Relaxed structures: amorphous Sb58Ge5S37

A learned potential made each cell by melting and quenching, and DFT then relaxed it at 0 K.

A cell of the glass, with its volume free (5 Ge, 37 S and 58 Sb atoms), relaxed in r2SCAN+rVV10:
100
Lattice="14.2692 0 0 0 14.2692 0 0 0 14.2692" pbc="T T T"
S 13.294 7.199 0.06
S 12.243 3.203 0.715
S 6.844 9.904 0.674
S 6.322 1.676 0.906
Sb 1.041 6.031 0.947
Sb 0.389 9.752 0.938
Sb 9.219 10.181 1.236
S 8.794 4.406 1.314
Sb 1.725 0.249 1.433
Sb 4.217 5.177 1.603
S 2.131 8.154 1.597
Sb 8.564 1.945 1.917
S 1.525 2.69 1.861
S 5.681 7.079 2.015
S 9.244 7.801 2.227
S 12.063 13.398 2.218
S 12.74 9.332 2.438
S 8.312 13.097 2.46
S 1.454 11.356 2.601
Sb 4.89 2.511 2.748
Sb 3.895 10.875 2.763
Sb 11.947 6.005 2.872
Sb 11.678 3.088 3.2
Sb 4.183 13.774 3.201
S 0.122 5.833 3.303
Ge 10.257 13.061 3.567
Sb 0.279 2.841 3.997
Sb 13.092 11.123 4.088
Sb 7.2 2.352 4.471
S 10.604 11.01 4.545
Sb 8.663 7.956 4.55
Sb 0.232 14.257 4.575
S 4.233 6.636 4.732
Sb 7.084 13.632 4.722
Sb 7.534 5.282 4.798
Sb 2.349 8.242 4.969
Sb 7.102 10.643 5.049
Sb 11.331 7.142 5.473
Sb 9.821 0.484 5.584
Sb 4.148 10.547 5.684
Sb 2.868 13.913 5.786
Sb 10.195 4.567 5.992
Sb 3.221 2.488 6.122
S 13.902 9.752 6.104
Sb 12.814 0.798 6.735
S 1.576 6.771 6.886
Sb 13.408 3.66 7.022
S 6.837 5.571 7.091
Sb 4.261 5.842 7.05
S 6.477 14.194 7.422
Sb 10.463 12.752 7.51
Sb 5.7 2.247 7.736
Sb 7.929 11.166 7.776
Sb 12.151 9.939 7.892
S 8.751 8.84 8.006
Sb 1.443 10.724 8.203
S 4.557 8.024 8.312
Sb 1.541 2.8 8.49
Sb 9.628 5.023 8.75
Sb 0.532 0.081 8.899
Sb 8.65 2.332 8.909
Sb 12.867 7.259 8.856
Sb 4.751 12.817 8.927
Sb 1.407 7.924 9.082
S 13.643 11.115 9.496
Sb 12.19 3.761 9.625
Sb 10.002 14.241 9.944
Sb 4.228 1.227 10.054
S 4.428 4.873 10.238
Sb 5.754 7.013 10.219
S 3.144 10.954 10.17
S 10.286 10.744 10.391
Sb 8.91 8.691 10.478
Sb 12.664 1.05 10.617
Sb 0.482 4.812 10.794
S 6.796 9.874 11.041
Sb 6.725 12.463 11.133
S 12.404 7.989 11.179
Sb 7.67 3.154 11.49
S 6.216 1.146 11.627
Sb 1.672 13.952 11.858
Ge 3.515 4.986 12.295
Ge 12.872 6.131 12.377
Sb 4.591 8.485 12.427
S 1.83 3.542 12.492
Sb 2.463 11.248 12.523
S 10.629 5.509 12.58
Ge 10.531 10.966 12.613
S 2.608 6.966 12.678
S 9.465 2.092 12.883
S 12.509 11.933 12.989
Sb 13.956 0.985 13.407
S 9.027 12.268 13.516
Sb 3.696 0.734 13.625
S 10.256 8.979 13.567
Sb 4.943 12.368 13.559
S 5.208 4.577 13.685
Ge 10.316 3.875 14.04
Sb 11.453 13.877 14.076
Sb 6.822 7.572 14.177

A cell of the glass, with its volume free (5 Ge, 37 S and 58 Sb atoms), relaxed in r2SCAN+rVV10:
100
Lattice="14.232 0 0 0 14.232 0 0 0 14.232" pbc="T T T"
Sb 12.827 5.606 0.407
Sb 1.01 7.476 0.367
S 12.706 1.657 0.616
Sb 5.096 13.913 0.645
Sb 8.746 3.029 0.721
S 10.709 6.815 0.818
Sb 12.367 9.938 0.874
S 4.878 7.078 0.961
Sb 5.967 10.705 1.366
Sb 2.537 0.757 1.671
Sb 7.128 7.95 1.707
Sb 1.948 12.145 1.756
Sb 13.139 12.478 1.989
S 1.687 4.866 2.229
S 9.823 1.458 2.292
Sb 8.344 12.029 2.495
S 1.018 8.614 2.562
S 9.653 9.828 2.707
S 6.538 0.186 2.792
Sb 4.038 4.727 2.788
S 12.641 4.744 2.76
Sb 10.346 5.6 2.949
S 7.056 3.604 3.545
Sb 4.078 11.074 3.581
Sb 1.201 6.752 4.145
Sb 8.307 1.6 4.24
Sb 11.147 13.312 4.243
S 4.066 2.608 4.291
S 3.692 6.565 4.543
Sb 6.413 7.638 4.53
Sb 13.057 11.197 4.58
S 0.903 0.362 4.723
S 11.14 7.244 4.678
Sb 5.179 13.536 4.695
Sb 9.256 8.791 4.889
Sb 12.506 1.865 5.089
Sb 7.241 11.538 5.149
S 10.326 3.213 5.201
Sb 1.931 2.501 5.416
Sb 7.541 5.106 5.444
Sb 1.328 12.185 5.697
Sb 1.261 8.937 6.333
Sb 13.411 4.52 6.364
Sb 9.389 12.886 6.536
Sb 4.084 9.151 6.755
Sb 10.757 10.386 6.903
Sb 5.348 4.346 7.197
S 12.265 0.825 7.306
Sb 10.611 4.596 7.269
Sb 6.906 1.91 7.493
S 2.891 1.861 7.554
S 8.135 7.162 7.734
Sb 3.707 13.635 7.764
Sb 1.741 6.738 8.193
S 4.174 7.207 8.278
Sb 6.908 10.845 8.341
S 12.287 7.423 8.556
Sb 0.915 13.179 8.553
S 13.937 3.776 8.681
Sb 11.688 2.582 9.002
Sb 9.071 9.059 9.031
Sb 13.562 9.58 9.086
Sb 4.081 10.874 9.126
Sb 6.855 5.707 9.301
Sb 5.545 0.592 9.645
Sb 8.381 3.226 9.579
Ge 1.109 1.936 9.727
S 1.487 11.258 9.967
Sb 7.755 12.986 9.975
Sb 11.362 11.075 10.435
S 2.902 3.204 10.458
Sb 12.476 13.69 10.462
S 10.715 4.977 10.648
Ge 12.235 6.515 10.591
Sb 1.253 8.146 10.68
Sb 5.204 9.456 11.345
S 0.037 6.114 11.459
S 13.762 2.576 11.597
Sb 6.248 3.053 11.636
Sb 10.049 0.459 11.904
S 3.768 6.101 11.926
Sb 9.192 7.761 11.852
S 11.586 8.053 12.111
Sb 6.498 11.874 12.399
S 4.319 13.204 12.392
S 13.704 13.192 12.54
Sb 2.306 4.117 12.644
S 7.233 5.148 12.894
Sb 2.276 11.636 13.039
S 8.846 9.883 13.088
Ge 10.868 11.057 13.085
Ge 14.054 1.085 13.19
Sb 11.181 2.869 13.244
S 3.615 9.603 13.248
Sb 7.335 1.04 13.367
S 2.035 1.15 13.498
Ge 5.164 5.578 13.569
S 0.086 9.598 13.583
S 10.113 13.073 13.79
S 4.298 3.564 14.138

A cell of the glass, with its volume free (5 Ge, 37 S and 58 Sb atoms), relaxed in r2SCAN+rVV10:
100
Lattice="14.3723 0 0 0 14.3723 0 0 0 14.3723" pbc="T T T"
Sb 9.814 10.039 0.135
Sb 10.413 4.933 0.222
Sb 2.114 7.435 0.156
Sb 13.999 10.082 0.174
Ge 12.593 3.379 0.343
Sb 4.342 0.139 0.367
S 7.873 7.125 0.478
Sb 7.503 1.84 0.697
S 2.447 12.938 0.701
Sb 5.379 4.272 0.776
Sb 9.055 13.769 0.755
Sb 0.849 0.324 1.462
S 6.212 11.62 1.503
S 12.92 6.568 1.677
Sb 4.235 8.287 2.011
Sb 11.08 0.797 2.14
Sb 3.017 3.49 2.11
S 13.734 3.105 2.29
Sb 9.031 3.675 2.487
S 1.996 5.744 2.524
Sb 6.948 5.913 2.504
S 4.639 0.574 2.819
S 14.127 12.177 2.839
Ge 12.615 8.535 2.908
Sb 4.202 11.078 2.892
Sb 7.442 13.124 3.038
Sb 14.044 5.337 3.415
S 10.394 8.168 3.675
S 9.148 11.461 3.698
Sb 2.478 0.975 3.885
S 1.709 9.395 3.993
Sb 12.158 13.122 4.055
Sb 7.572 9.628 4.229
S 5.524 3.976 4.472
Ge 0.937 11.354 4.544
Sb 10.182 5.953 4.702
Ge 7.402 2.567 4.907
S 13.599 0.555 5.005
S 5.567 10.878 4.964
S 2.52 12.908 5.112
S 9.897 0.495 5.173
S 4.514 7.28 5.211
Sb 13.626 8.08 5.526
Sb 11.755 2.102 5.62
Sb 3.724 5.016 5.811
S 6.513 0.716 6.119
Sb 7.793 6.172 6.329
Sb 10.775 10.03 6.27
S 14.164 11.364 6.475
S 1.18 6.881 6.553
Sb 2.946 8.592 6.595
S 8.329 9.617 6.583
S 8.306 3.753 6.786
Sb 12.113 5.973 6.813
Sb 9.044 13.444 7.107
Sb 0.997 13.408 7.208
S 11.115 12.206 7.536
Sb 5.63 2.109 7.85
S 3.531 0.694 8.023
S 12.08 1.67 7.996
Sb 4.991 5.467 8.431
Sb 11.31 8.159 8.48
Sb 1.233 2.942 8.599
Sb 9.705 1.404 8.799
S 3.62 7.444 8.783
S 2.233 11.934 8.819
Sb 8.622 7.306 8.879
S 5.838 12.191 8.934
Ge 3.949 13.295 9.311
S 14.228 4.789 9.567
S 6.725 1.159 9.825
Sb 9.36 4.671 9.772
Sb 4.83 10.132 9.946
Sb 13.451 13.837 9.885
Sb 3.329 4.073 10.335
S 0.659 1.38 10.392
Sb 9.38 12.061 10.356
Sb 0.56 8.747 10.71
Sb 12.822 3.437 11.049
Sb 11.802 10.696 11.049
Sb 10.769 0.109 11.141
S 11.223 5.36 11.265
Sb 7.129 8.971 11.408
S 3.861 13.789 11.498
Sb 5.519 2.496 11.55
Sb 7.327 4.76 11.861
S 2.608 8.433 12.108
S 14.332 13.305 12.144
Sb 10.582 8.415 12.243
Sb 1.104 11.119 12.23
Sb 4.022 11.529 12.428
Sb 7.928 11.43 12.776
Sb 13.317 7.742 12.936
Sb 9.176 2.877 12.995
S 14.048 4.062 13.127
Sb 4.238 6.011 13.181
Sb 11.887 11.87 13.711
Sb 2.309 2.12 14.045
Sb 5.876 8.243 14.012
S 12.233 1.177 14.33

A cell of the glass, with its volume free (5 Ge, 37 S and 58 Sb atoms), relaxed in r2SCAN+rVV10:
100
Lattice="14.2495 0 0 0 14.2495 0 0 0 14.2495" pbc="T T T"
Sb 4.696 10.801 0.03
Sb 13.536 0.932 0.074
Sb 9.075 1.676 0.142
Sb 2.974 3.099 0.319
S 7.792 8.435 0.335
Sb 0.873 12.758 0.331
Sb 4.425 0.566 0.494
S 13.873 8.929 0.539
S 10.546 10.77 0.987
Ge 11.745 4.46 1.168
S 10.861 6.681 1.245
S 7.058 2.573 1.266
Sb 7.128 5.046 1.318
S 8.399 13.707 1.316
Sb 3.327 7.552 1.71
Sb 2.459 10.273 1.855
Sb 10.848 13.04 1.993
Sb 0.989 2.041 2.228
Sb 9.006 9.285 2.316
Sb 2.591 13.893 2.555
S 5.093 4.768 2.734
S 13.521 4.867 2.719
Sb 6.57 10.82 2.86
S 13.418 11.851 2.904
Sb 5.844 8.022 3.083
S 9.962 4.329 3.361
Sb 9.594 1.901 3.786
Sb 12.278 9.791 3.972
S 12.027 1.693 4.23
S 6.279 14.139 4.209
Sb 4.411 1.446 4.329
Sb 1.839 7.313 4.28
S 9.902 12.821 4.252
Sb 3.544 11.028 4.423
Sb 2.389 4.479 4.517
Sb 12.241 4.168 4.64
Sb 6.173 3.74 4.798
Sb 13.942 13.206 4.919
S 11.169 7.308 5.093
Sb 8.702 7.19 5.174
S 6.775 10.871 5.347
Sb 4.225 8.45 5.576
S 0.578 3.335 5.769
Sb 11.518 11.851 5.907
Sb 14.08 8.893 6.088
Sb 1.402 11.292 6.308
Sb 8.783 9.868 6.429
Sb 6.997 13.704 6.505
Sb 4.294 5.04 6.584
Sb 9.347 2.54 6.667
Sb 3.09 0.623 6.761
S 7.037 1.908 7.238
S 9 5.959 7.359
S 10.327 0.448 7.497
S 4.808 13.268 7.542
Sb 11.397 6.632 7.598
Ge 0.182 4.558 7.74
Sb 12.701 0.987 7.907
S 7.146 9.183 8.12
S 12.377 3.383 8.303
Sb 3.96 2.825 8.437
Sb 1.867 7.392 8.392
S 10.698 8.835 8.48
Sb 12.846 10.078 8.601
Sb 3.558 9.664 8.763
S 1.593 3.304 9.139
S 8.956 12.366 9.095
Sb 0.742 12.842 9.503
Sb 7.07 10.946 9.908
S 7.021 4.946 9.99
Sb 8.45 6.972 10.044
Sb 3.506 5.826 10.231
S 10.749 5.906 10.285
Sb 14.188 8.26 10.395
Sb 10.226 3.498 10.506
Sb 2.533 0.499 10.62
Sb 10.89 11.909 10.639
Sb 12.741 14.225 10.638
Sb 5.101 8.244 10.768
Sb 1.448 10.522 11.33
Sb 14.103 4.656 11.556
S 8.681 10.06 11.579
Sb 7.977 0.909 11.781
S 5.839 2.274 11.959
S 11.978 2.951 12.003
Ge 6.84 4.243 12.114
S 2.088 5.875 12.19
S 6.603 13.197 12.238
S 11.256 8.487 12.433
Sb 1.133 2.185 12.559
Ge 8.971 7.958 12.678
S 10.128 13.21 12.68
S 8.972 4.114 12.763
Sb 3.178 12.992 12.875
Sb 3.345 8.735 12.969
Sb 13.392 10.789 13.222
S 5.751 5.584 13.504
Sb 8.253 11.891 13.68
S 13.615 5.567 13.855
Ge 12.335 7.454 14.07

A cell of the glass, with its volume free (5 Ge, 37 S and 58 Sb atoms), relaxed in r2SCAN+rVV10:
100
Lattice="14.1988 0 0 0 14.1988 0 0 0 14.1988" pbc="T T T"
S 8.863 1.549 0.066
S 13.876 6.856 0.358
Sb 4.353 10.721 0.405
Sb 10.524 4.741 0.546
S 5.202 1.202 0.576
S 14.052 2.299 0.575
S 9.733 12.31 0.575
Sb 11.54 7.374 1.227
S 2.484 9.159 1.17
S 5.373 7.039 1.283
Sb 7.842 13.834 1.315
Ge 12.324 1.051 1.366
Sb 3.071 0.306 1.503
S 2.226 4.595 1.803
Sb 6.472 3.039 1.941
S 8.611 8.636 1.859
S 13.455 13.437 2.118
Ge 0.523 3.286 2.448
Sb 11.649 10.498 2.479
Sb 0.738 6.484 2.563
Ge 7.044 7.287 2.734
S 8.03 5.286 2.954
Sb 1.439 10.539 2.992
S 13.222 4.739 3.23
S 4.071 13.079 3.235
Sb 10.778 2.198 3.286
S 13.552 9.241 3.544
S 7.531 11.594 3.555
S 10.043 14.018 3.632
Sb 5.369 10.314 3.871
S 1.066 1.725 3.957
Sb 4.435 3.095 3.983
Sb 9.548 9.268 4.124
Sb 12.171 12.819 4.156
S 10.85 7.099 4.458
S 2.562 8.997 4.602
S 6.42 8.192 4.691
S 5.203 5.246 4.838
S 6.197 1.622 5.025
Sb 9.249 5.378 5.181
S 1.609 5.153 5.44
Sb 3.185 13.612 5.515
S 1.101 12.139 5.589
Sb 12.318 1.798 5.687
Sb 7.459 12.903 5.679
Sb 0.767 2.934 6.141
Sb 4.978 11.549 6.542
Sb 12.938 6.488 6.713
Sb 12.89 9.398 6.665
Sb 1.609 9.972 6.686
Sb 3.7 5.425 6.766
Sb 9.994 2.823 6.937
Sb 9.157 10.999 7.005
Sb 6.43 2.857 7.174
S 3.89 3.014 7.239
Sb 8.407 6.937 7.816
Sb 11.291 12.705 7.901
S 6.027 9.002 8.028
Sb 0.707 0.141 8.27
Sb 10.776 5.287 8.458
S 0.505 6.542 8.51
S 4.207 14.118 8.849
Sb 6.644 0.44 8.875
Sb 10.104 0.836 9.052
S 13.141 9.702 9.151
Sb 7.29 10.882 9.188
Sb 6.38 5.46 9.333
S 13.493 3.405 9.404
Sb 1.65 2.548 9.593
Sb 4.05 9.055 9.607
Sb 9.22 8.896 9.994
Sb 12.773 1.156 10.126
Sb 1.337 12.19 10.088
Ge 13.806 7.742 10.161
Sb 11.219 11.355 10.533
Sb 8.4 3.862 10.63
S 4.638 3.15 10.973
Sb 11.552 6.699 11.188
S 9.074 12.681 11.19
Sb 3.653 13.497 11.231
Sb 5.454 7.356 11.446
Sb 6.59 1.757 11.533
Sb 5.101 10.933 11.584
S 1.959 5.084 11.718
Sb 1.46 8.949 11.671
S 1.45 1.621 11.904
S 11.229 2.674 11.994
Sb 13.51 12.661 12.12
Sb 8.204 8.826 12.663
Sb 3.058 3.218 12.897
Sb 12.717 4.561 12.894
Sb 8.482 5.632 12.921
Sb 2.934 6.895 13.048
Sb 11.279 8.908 13.019
Ge 8.421 11.534 13.03
Sb 10.888 0.51 13.29
Sb 13.922 10.204 13.577
S 6.571 12.698 13.635
Sb 5.857 5.03 14.119
S 2.755 12.598 14.149

A cell of the glass, with its volume free (5 Ge, 37 S and 58 Sb atoms), relaxed in r2SCAN+rVV10:
100
Lattice="14.32 0 0 0 14.32 0 0 0 14.32" pbc="T T T"
S 6.242 6.902 0.341
Sb 10.37 12.371 0.348
Sb 13.3 5.448 0.376
Sb 10.356 8.484 0.352
Sb 4.157 5.616 0.479
S 1.838 3.011 0.621
Sb 0.971 7.515 0.898
S 5.11 3.462 1.266
S 7.437 14.251 1.275
S 7.205 10.308 1.372
Sb 5.119 11.595 1.416
Sb 8.913 4.811 1.479
Sb 1.89 0.709 1.624
S 13.751 0.91 1.628
Sb 0.065 11.492 1.704
S 3.635 9.821 2.367
Sb 5.467 0.73 2.53
Sb 6.471 8.109 2.528
Sb 13.456 8.933 2.617
Ge 6.726 4.037 2.73
Sb 9.278 7.352 2.803
Sb 10.444 2.947 3.014
Sb 12.898 4.485 3.117
Sb 12.271 12.852 3.206
Sb 1.522 6.13 3.394
Sb 8.35 12.258 3.416
S 10.791 10.885 3.599
S 5.618 12.774 3.705
S 2.306 0.872 4.007
S 6.077 5.732 4.046
S 6.71 2.214 4.062
Sb 3.808 4.729 4.552
S 8.991 14.223 4.74
Sb 3.438 10.192 4.789
Sb 1.062 8.463 4.881
Sb 11.809 6.367 5.038
Sb 13.03 1.333 5.232
S 7.834 10.531 5.209
Sb 0.027 12.202 5.18
Sb 1.127 2.922 5.292
Sb 9.795 4.293 5.494
S 4.943 8.376 5.652
Sb 10.585 10.24 6.035
S 13.139 10.324 6.182
Ge 3.792 6.55 6.527
Sb 4.323 0.668 6.628
Sb 13.634 4.955 6.837
S 13.872 13.966 6.828
Sb 8.409 13.345 6.934
S 3.228 12.815 6.987
S 5.997 3.613 7.091
Sb 11.635 2.834 7.167
S 10.698 12.449 7.151
Sb 6.553 10.05 7.449
Sb 1.469 7.195 7.595
S 7.843 7.938 7.591
Sb 2.058 2.015 7.892
S 8.914 1.305 7.953
Ge 6.945 2.184 8.566
Sb 5.254 5.465 8.565
S 11.319 8.838 8.71
S 5.599 0.416 8.766
S 10.31 5.674 8.753
Sb 0.611 10.354 8.821
Sb 2.478 4.674 8.999
Sb 1.783 13.038 9.061
Ge 9.113 8.788 9.257
S 8.164 10.811 9.306
Sb 12.58 5.915 9.457
Sb 13.541 1.64 9.641
S 4.162 9.886 9.62
Sb 12.168 10.9 9.876
S 11.816 14.198 9.952
S 7.248 3.377 10.418
Sb 9.853 3.455 10.406
Sb 4.119 12.193 10.547
S 12.856 3.747 10.843
S 8.865 7.614 11.122
Sb 3.223 1.555 11.247
Sb 9.906 0.566 11.304
Ge 1.113 9.732 11.382
Sb 4.491 8.311 11.549
S 2.106 7.698 11.609
Sb 0.674 0.413 11.901
Sb 6.691 0.432 11.915
Sb 2.236 4.167 11.907
Sb 9.229 11.716 12.104
Sb 12.934 9.438 12.309
S 4.477 5.061 12.423
S 9.711 4.462 12.683
S 6.93 12.417 12.675
Sb 11.283 6.436 12.788
Sb 2.519 11.534 12.814
Sb 8.066 9.136 12.971
S 4.531 0.665 13.183
S 4.189 9.83 13.462
Sb 13.009 12.018 13.564
Sb 13.903 2.397 13.945
Sb 10.781 0.85 13.963
Sb 8.068 1.825 14.152
